Relaxed structures: P213 RhSi(100) on Fm-3m KBr(100)

1 cell of RhSi(100) on 1 of KBr(100), with [001] along [011]; the film is strained by −1.1% and −1.1% in the plane and +1.6% along its normal. The learned potential PET-MAD placed the film on the substrate, for up to three pairs of terminations. DFT then relaxed up to 6 Å on each side of the interface, with the rest of the substrate held and the rest of the film rigid, and the same atoms of each slab alone.

The interface (6 Br, 6 K, 10 Rh and 10 Si atoms), relaxed in r2SCAN+rVV10:
32
Lattice="4.6282 0 0 0 4.6282 0 0 0 43.2" pbc="T T F"
K 2.315 2.314 7.012
Br 0 4.626 6.995
K 0.012 0.008 10.266
Br 2.309 2.313 10.277
Br 0 0 13.547
K 2.314 2.314 13.547
K 0 0 16.82
Br 2.314 2.314 16.82
Br 0.019 0.006 20.094
K 2.334 2.321 20.055
Br 2.365 2.326 23.27
K 0.111 0.012 23.398
Rh 2.099 2.153 26.041
Si 2.842 4.51 26.233
Si 4.391 2.11 26.843
Rh 0.536 4.444 26.964
Si 1.987 1.274 28.377
Rh 2.874 3.541 28.414
Rh 4.29 1.233 29.288
Si 0.545 3.562 29.284
Rh 1.987 2.104 30.75
Si 2.865 4.404 30.776
Si 4.312 2.085 31.635
Rh 0.566 4.418 31.648
Si 1.999 1.233 33.127
Rh 2.874 3.534 33.093
Rh 4.304 1.224 33.949
Si 0.547 3.546 34.004
Rh 2.026 2.098 35.421
Si 2.853 4.381 35.569
Si 4.331 2.152 36.248
Rh 0.51 4.43 36.235

The strained slab of P213 RhSi(100) alone (10 Rh and 10 Si atoms), relaxed in r2SCAN+rVV10:
20
Lattice="4.6282 0 0 0 4.6282 0 0 0 24" pbc="T T F"
Rh 2.066 2.139 6.927
Si 2.852 4.503 6.974
Si 4.367 2.101 7.614
Rh 0.542 4.442 7.761
Si 2.008 1.263 9.188
Rh 2.896 3.558 9.222
Rh 4.308 1.24 10.09
Si 0.567 3.568 10.066
Rh 2.002 2.111 11.551
Si 2.88 4.41 11.569
Si 4.328 2.095 12.43
Rh 0.582 4.428 12.442
Si 2.015 1.243 13.922
Rh 2.89 3.544 13.888
Rh 4.32 1.234 14.744
Si 0.562 3.556 14.799
Rh 2.042 2.107 16.216
Si 2.869 4.391 16.364
Si 4.347 2.162 17.042
Rh 0.526 4.44 17.03
